Relaxed surfaces of GeV2O7 (Pa-3)

Miller indices refer to the conventional cell with roughly a = 8.3 Å. A slab's termination, or an adsorbate's site, needn't be the most stable one. Unless it was free, the lattice is the bulk crystal's, which may come from another functional.

A (100) slab (4 Ge, 28 O and 8 V atoms), relaxed in r2SCAN with the first 24 atoms held:
40
Lattice="8.3633 0 0 0 8.3633 0 0 0 23.9822" pbc="T T F"
Ge 0 0 9.9
O 4.182 0 9.9
O 0 4.182 9.9
Ge 4.182 4.182 9.9
O 5.743 3.314 10.428
O 6.802 7.496 10.428
O 7.836 1.561 10.768
O 4.709 5.743 10.768
V 7.346 3.164 10.918
V 5.199 7.346 10.918
O 3.314 3.654 11.462
O 0.868 7.836 11.462
O 7.496 3.654 12.521
O 5.049 7.836 12.521
V 3.164 3.164 13.064
V 1.018 7.346 13.064
O 3.654 1.561 13.214
O 0.528 5.743 13.214
O 1.561 3.314 13.554
O 2.62 7.496 13.554
O 0 0 14.082
Ge 4.182 0 14.082
Ge 0 4.182 14.082
O 4.182 4.182 14.082
O 3.336 0.573 7.39
O 0.845 4.755 7.39
V 3.134 1.095 8.852
O 3.807 2.74 8.889
V 1.047 5.277 8.852
O 0.375 6.921 8.889
O 1.419 0.948 9.255
O 2.762 5.13 9.255
O 5.601 0.948 14.728
O 6.944 5.13 14.728
V 7.316 1.095 15.13
O 7.989 2.74 15.094
V 5.229 5.277 15.13
O 4.556 6.921 15.094
O 7.518 0.573 16.592
O 5.027 4.755 16.592

A (100) slab (4 Ge, 28 O and 8 V atoms), relaxed in r2SCAN with the first 26 atoms held:
40
Lattice="8.3633 0 0 0 8.3633 0 0 0 23.9822" pbc="T T F"
O 3.336 0.573 6.14
O 0.845 4.755 6.14
V 3.134 1.095 7.602
O 3.807 2.74 7.639
V 1.047 5.277 7.602
O 0.375 6.921 7.639
O 1.419 0.948 8.005
O 2.762 5.13 8.005
Ge 0 0 8.65
O 4.182 0 8.65
O 0 4.182 8.65
Ge 4.182 4.182 8.65
O 5.743 3.314 9.178
O 6.802 7.496 9.178
O 7.836 1.561 9.518
O 4.709 5.743 9.518
V 7.346 3.164 9.668
V 5.199 7.346 9.668
O 3.314 3.654 10.212
O 0.868 7.836 10.212
O 7.496 3.654 11.271
O 5.049 7.836 11.271
V 3.164 3.164 11.814
V 1.018 7.346 11.814
O 3.654 1.561 11.964
O 0.528 5.743 11.964
O 1.62 3.494 12.511
O 2.561 7.676 12.511
O 4.314 4.129 12.68
O 8.231 8.311 12.68
Ge 8.283 4.128 12.784
Ge 4.262 8.31 12.784
O 5.557 0.911 13.542
O 6.988 5.092 13.542
O 7.919 2.642 13.75
O 4.626 6.823 13.75
V 7.299 1.011 13.849
V 5.246 5.192 13.849
O 7.602 0.473 15.291
O 4.943 4.655 15.291

A (100) slab with H2O added as an adsorbate (4 Ge, 2 H, 29 O and 8 V atoms), relaxed in r2SCAN with the first 26 atoms held:
43
Lattice="8.3633 0 0 0 8.3633 0 0 0 23.9822" pbc="T T F"
O 3.336 0.573 6.14
O 0.845 4.755 6.14
V 3.134 1.095 7.602
O 3.807 2.74 7.639
V 1.047 5.277 7.602
O 0.375 6.921 7.639
O 1.419 0.948 8.005
O 2.762 5.13 8.005
Ge 0 0 8.65
O 4.182 0 8.65
O 0 4.182 8.65
Ge 4.182 4.182 8.65
O 5.743 3.314 9.178
O 6.802 7.496 9.178
O 7.836 1.561 9.518
O 4.709 5.743 9.518
V 7.346 3.164 9.668
V 5.199 7.346 9.668
O 3.314 3.654 10.212
O 0.868 7.836 10.212
O 7.496 3.654 11.271
O 5.049 7.836 11.271
V 3.164 3.164 11.814
V 1.018 7.346 11.814
O 3.654 1.561 11.964
O 0.528 5.743 11.964
O 1.579 3.39 12.397
O 2.553 7.681 12.506
O 8.225 8.314 12.684
O 4.207 4.175 12.753
Ge 8.3 4.165 12.822
Ge 4.256 8.332 12.769
O 6.852 5.117 13.403
O 5.563 0.928 13.534
V 7.295 1.012 13.838
O 7.886 2.653 13.769
O 4.577 6.889 13.808
V 5.176 5.242 13.861
O 0.857 4.837 14.554
H 0.219 5.428 14.98
H 0.93 4.059 15.126
O 7.6 0.459 15.285
O 4.993 4.702 15.333

A (100) slab with H2O added as an adsorbate (4 Ge, 2 H, 29 O and 8 V atoms), relaxed in r2SCAN with the first 26 atoms held:
43
Lattice="8.3633 0 0 0 8.3633 0 0 0 23.9822" pbc="T T F"
O 3.336 0.573 6.14
O 0.845 4.755 6.14
V 3.134 1.095 7.602
O 3.807 2.74 7.639
V 1.047 5.277 7.602
O 0.375 6.921 7.639
O 1.419 0.948 8.005
O 2.762 5.13 8.005
Ge 0 0 8.65
O 4.182 0 8.65
O 0 4.182 8.65
Ge 4.182 4.182 8.65
O 5.743 3.314 9.178
O 6.802 7.496 9.178
O 7.836 1.561 9.518
O 4.709 5.743 9.518
V 7.346 3.164 9.668
V 5.199 7.346 9.668
O 3.314 3.654 10.212
O 0.868 7.836 10.212
O 7.496 3.654 11.271
O 5.049 7.836 11.271
V 3.164 3.164 11.814
V 1.018 7.346 11.814
O 3.654 1.561 11.964
O 0.528 5.743 11.964
O 1.586 3.405 12.408
O 2.548 7.678 12.535
O 4.212 4.179 12.747
O 8.215 8.294 12.679
Ge 8.3 4.152 12.843
Ge 4.252 8.324 12.773
O 6.88 5.103 13.458
O 5.541 0.901 13.564
O 7.857 2.624 13.721
V 7.284 0.995 13.84
O 4.563 6.857 13.794
V 5.189 5.226 13.867
H 1.82 5.068 14.462
O 0.89 4.821 14.551
H 0.408 5.565 14.939
O 7.618 0.448 15.282
O 4.929 4.69 15.328

A (100) slab with NH3 added as an adsorbate (4 Ge, 3 H, 1 N, 28 O and 8 V atoms), relaxed in r2SCAN with the first 26 atoms held:
44
Lattice="8.3633 0 0 0 8.3633 0 0 0 23.9822" pbc="T T F"
O 3.336 0.573 6.14
O 0.845 4.755 6.14
V 3.134 1.095 7.602
O 3.807 2.74 7.639
V 1.047 5.277 7.602
O 0.375 6.921 7.639
O 1.419 0.948 8.005
O 2.762 5.13 8.005
Ge 0 0 8.65
O 4.182 0 8.65
O 0 4.182 8.65
Ge 4.182 4.182 8.65
O 5.743 3.314 9.178
O 6.802 7.496 9.178
O 7.836 1.561 9.518
O 4.709 5.743 9.518
V 7.346 3.164 9.668
V 5.199 7.346 9.668
O 3.314 3.654 10.212
O 0.868 7.836 10.212
O 7.496 3.654 11.271
O 5.049 7.836 11.271
V 3.164 3.164 11.814
V 1.018 7.346 11.814
O 3.654 1.561 11.964
O 0.528 5.743 11.964
O 1.567 3.352 12.356
O 2.547 7.677 12.528
O 8.215 8.296 12.687
O 4.142 4.204 12.794
Ge 4.251 8.333 12.767
Ge 8.304 4.162 12.852
O 6.815 5.098 13.379
O 5.546 0.916 13.555
V 7.282 0.992 13.841
O 7.853 2.627 13.751
O 4.552 6.888 13.818
V 5.166 5.248 13.872
H 1.87 5.046 14.374
N 0.892 4.822 14.538
H 0.42 5.644 14.905
H 0.839 4.081 15.232
O 7.604 0.446 15.29
O 4.972 4.711 15.349
